Relaxed crystal structures

Mg3Ag4Ga (R-3m), relaxed in r2SCAN:
{"group": "R-3m", "cell": {"a": 4.618, "c": 22.724}, "sites": [["Mg", "3a", 0, 0, 0], ["Mg", "6c", 0, 0, 0.2498], ["Ag", "6c", 0, 0, 0.1259], ["Ag", "6c", 0, 0, 0.3769], ["Ga", "3b", 0, 0, 0.5]]}

Mg4PdGa (I422), relaxed in r2SCAN:
{"group": "I422", "cell": {"a": 6.649, "c": 5.2}, "sites": [["Mg", "8j", 0.163, 0.663, 0.25], ["Pd", "2a", 0, 0, 0], ["Ga", "2b", 0, 0, 0.5]]}

Mg3Rh3Ga (Cmmm), relaxed in r2SCAN:
{"group": "Cmmm", "cell": {"a": 8.358, "b": 8.914, "c": 6.096}, "sites": [["Mg", "4g", 0.2518, 0, 0], ["Mg", "4h", 0.2738, 0, 0.5], ["Mg", "4i", 0, 0.243, 0], ["Rh", "4k", 0, 0, 0.2588], ["Rh", "8m", 0.25, 0.25, 0.2612], ["Ga", "4j", 0, 0.2292, 0.5]]}

Mg3Rh3Ga (I4mm), relaxed in r2SCAN:
{"group": "I4mm", "cell": {"a": 3.071, "c": 22.649}, "sites": [["Rh", "2a", 0, 0, 0], ["Rh", "2a", 0, 0, 0.1262], ["Rh", "2a", 0, 0, 0.858], ["Ga", "2a", 0, 0, 0.5618], ["Mg", "2a", 0, 0, 0.6942], ["Mg", "2a", 0, 0, 0.4279], ["Mg", "2a", 0, 0, 0.2941]]}

Mg4PdGa (F-43m), relaxed in r2SCAN:
{"group": "F-43m", "cell": {"a": 12.251}, "sites": [["Mg", "24g", 0.5507, 0.25, 0.25], ["Mg", "24f", 0.191, 0, 0], ["Mg", "16e", 0.3652, 0.3652, 0.3652], ["Pd", "16e", 0.1528, 0.1528, 0.1528], ["Ga", "16e", 0.5845, 0.5845, 0.5845]]}

Mg3Rh3Ga (Cmmm), relaxed in LDA:
{"group": "Cmmm", "cell": {"a": 8.241, "b": 8.798, "c": 6}, "sites": [["Mg", "4g", 0.2541, 0, 0], ["Mg", "4h", 0.2765, 0, 0.5], ["Mg", "4i", 0, 0.2443, 0], ["Rh", "4k", 0, 0, 0.2579], ["Rh", "8m", 0.25, 0.25, 0.2609], ["Ga", "4j", 0, 0.2294, 0.5]]}

Mg3Rh3Ga (I4mm), relaxed in LDA:
{"group": "I4mm", "cell": {"a": 3.028, "c": 22.385}, "sites": [["Rh", "2a", 0, 0, 0], ["Rh", "2a", 0, 0, 0.1263], ["Rh", "2a", 0, 0, 0.8583], ["Ga", "2a", 0, 0, 0.5619], ["Mg", "2a", 0, 0, 0.6945], ["Mg", "2a", 0, 0, 0.428], ["Mg", "2a", 0, 0, 0.2942]]}
